Relaxed surfaces of La3Ni4 (Cmcm)

Miller indices refer to the conventional cell with roughly a = 4.5 Å, b = 9.5 Å, c = 13.8 Å. A slab's termination, or an adsorbate's site, needn't be the most stable one. Unless it was free, the lattice is the bulk crystal's, which may come from another functional.

A (001) slab (12 La and 16 Ni atoms), relaxed in r2SCAN:
28
Lattice="4.3509 0 0 0 9.3205 0 0 0 29.4805" pbc="T T F"
La 2.175 3.615 8.338
La 0 0.502 9.023
La 0 6.324 9.844
Ni 0 3.343 10.037
Ni 2.175 1.776 10.416
Ni 2.175 8.557 10.468
Ni 2.175 4.255 10.936
Ni 0 8.727 11.548
Ni 0 4.76 12.182
La 0 2.056 12.454
La 2.175 6.68 12.628
Ni 2.175 0.141 12.682
Ni 0 5.661 14.493
La 2.175 3.934 14.738
La 0 8.594 14.743
Ni 2.175 1.001 14.987
Ni 0 4.801 16.799
La 0 2.019 16.852
La 2.175 6.717 17.027
Ni 2.175 0.1 17.298
Ni 2.175 4.067 17.933
Ni 0 8.915 18.545
Ni 0 3.897 19.013
Ni 0 6.436 19.065
Ni 2.175 8.004 19.443
La 2.175 1.664 19.637
La 2.175 5.162 20.458
La 0 8.275 21.143

A (001) slab (6 La and 8 Ni atoms), relaxed in r2SCAN with the first 5 atoms held:
14
Lattice="4.3509 0 0 2.1754 4.6603 0 0 0 27.3782" pbc="T T F"
Ni 0 0 11.28
Ni 2.175 0.432 12.439
La 4.351 2.38 12.638
Ni 2.175 1.486 14.74
La 2.175 4.298 14.74
La 2.175 4.658 7.531
Ni 4.351 3.133 8.136
La 2.175 2.072 9.775
Ni 4.351 4.185 10.214
La 4.351 2.381 16.897
Ni 2.175 0.547 17.009
Ni 2.175 4.509 18.276
Ni 4.351 3.895 19.059
La 2.175 1.883 19.771

A (010) slab (18 La and 24 Ni atoms), relaxed in r2SCAN:
42
Lattice="4.3509 0 0 0 13.8405 0 0 0 29.7205" pbc="T T F"
La 0 8.162 8.059
La 0 12.599 8.059
Ni 2.175 10.38 8.962
La 0 3.46 9.739
Ni 2.175 8.041 9.764
Ni 2.175 12.719 9.764
Ni 0 0.017 10.25
Ni 0 6.903 10.25
Ni 2.175 1.178 10.565
Ni 2.175 5.743 10.565
La 0 10.38 10.671
Ni 2.175 3.46 11.566
La 2.175 8.252 12.519
La 2.175 12.509 12.519
La 0 1.362 12.561
La 0 5.558 12.561
Ni 0 10.38 13.428
La 2.175 3.46 14.438
Ni 0 8.087 14.456
Ni 0 12.674 14.456
Ni 2.175 0 14.86
Ni 2.175 6.92 14.86
Ni 0 1.167 15.265
Ni 0 5.754 15.265
La 2.175 10.38 15.282
Ni 0 3.46 16.293
La 2.175 1.332 17.201
La 2.175 5.588 17.201
La 0 8.283 17.16
La 0 12.478 17.16
Ni 2.175 10.38 18.155
La 0 3.46 19.05
Ni 2.175 8.098 19.155
Ni 2.175 12.663 19.155
Ni 0 6.937 19.471
Ni 0 13.823 19.471
Ni 2.175 1.121 19.956
Ni 2.175 5.799 19.956
La 0 10.38 19.982
Ni 2.175 3.46 20.758
La 0 1.241 21.662
La 0 5.679 21.662

A (021) slab (36 La and 48 Ni atoms), relaxed in r2SCAN:
84
Lattice="8.7017 0 0 2.1754 14.6041 0 0 0 28.8899" pbc="T T F"
Ni 2.171 7.981 8.316
La 8.7 14.399 8.266
La 4.351 14.458 8.264
La 6.515 4.226 8.662
La 2.168 4.521 8.679
Ni 4.183 6.967 9.037
Ni 8.864 6.98 9.063
La 4.148 10.201 9.188
La 8.895 10.18 9.201
Ni 2.182 12.323 9.742
Ni 6.507 12.311 9.811
Ni 4.343 0.153 9.918
Ni 8.708 0.172 9.912
Ni 4.357 2.579 9.991
Ni 8.693 2.59 9.998
Ni 6.525 1.429 10.105
Ni 2.173 1.477 10.1
La 6.515 7.587 10.338
Ni 4.418 5.062 10.372
Ni 8.625 5.064 10.373
La 2.188 7.547 10.809
Ni 6.524 10.332 11.204
Ni 2.17 10.444 11.376
La 4.343 12.864 11.424
La 8.705 12.871 11.397
La 2.174 3.518 11.945
La 6.526 3.491 11.941
Ni 4.369 9.559 12.103
Ni 8.674 9.59 12.166
La 4.342 0.881 12.609
La 8.71 0.89 12.611
La 4.417 6.148 13.024
La 8.63 6.17 13.025
Ni 6.531 8.584 12.957
Ni 2.149 8.712 13.181
La 6.575 11.533 13.877
La 2.127 11.528 13.978
Ni 4.361 13.795 14.133
Ni 8.696 13.793 14.079
Ni 2.177 1.713 14.379
Ni 6.525 1.722 14.397
Ni 4.35 2.975 14.443
Ni 8.703 2.973 14.447
Ni 2.174 4.235 14.511
Ni 6.528 4.227 14.493
Ni 2.165 6.757 14.757
Ni 6.532 6.759 14.811
La 4.399 9.025 14.912
La 8.653 9.02 15.013
Ni 4.378 11.841 15.709
Ni 8.697 11.968 15.933
La 6.598 14.383 15.865
La 10.811 14.405 15.866
La 4.343 5.059 16.278
La 8.711 5.067 16.28
Ni 6.554 10.963 16.724
Ni 2.158 10.994 16.787
La 2.177 2.431 16.945
La 6.527 2.458 16.949
La 2.183 7.689 17.465
La 6.523 7.681 17.492
Ni 4.356 10.108 17.513
Ni 8.704 10.221 17.686
La 4.338 13.005 18.081
Ni 4.428 0.885 18.517
Ni 8.634 0.887 18.518
La 8.713 12.965 18.552
Ni 2.177 4.471 18.79
Ni 6.527 4.52 18.785
Ni 4.36 3.358 18.892
Ni 8.695 3.37 18.899
Ni 4.345 5.776 18.978
Ni 8.709 5.796 18.972
Ni 4.344 8.229 19.148
Ni 8.721 8.241 19.079
La 2.379 10.352 19.701
La 6.333 10.373 19.689
Ni 6.364 13.572 19.827
Ni 2.343 13.586 19.853
La 2.183 1.427 20.21
La 6.537 1.722 20.228
La 2.175 6.094 20.626
La 6.528 6.153 20.624
Ni 4.356 12.571 20.574
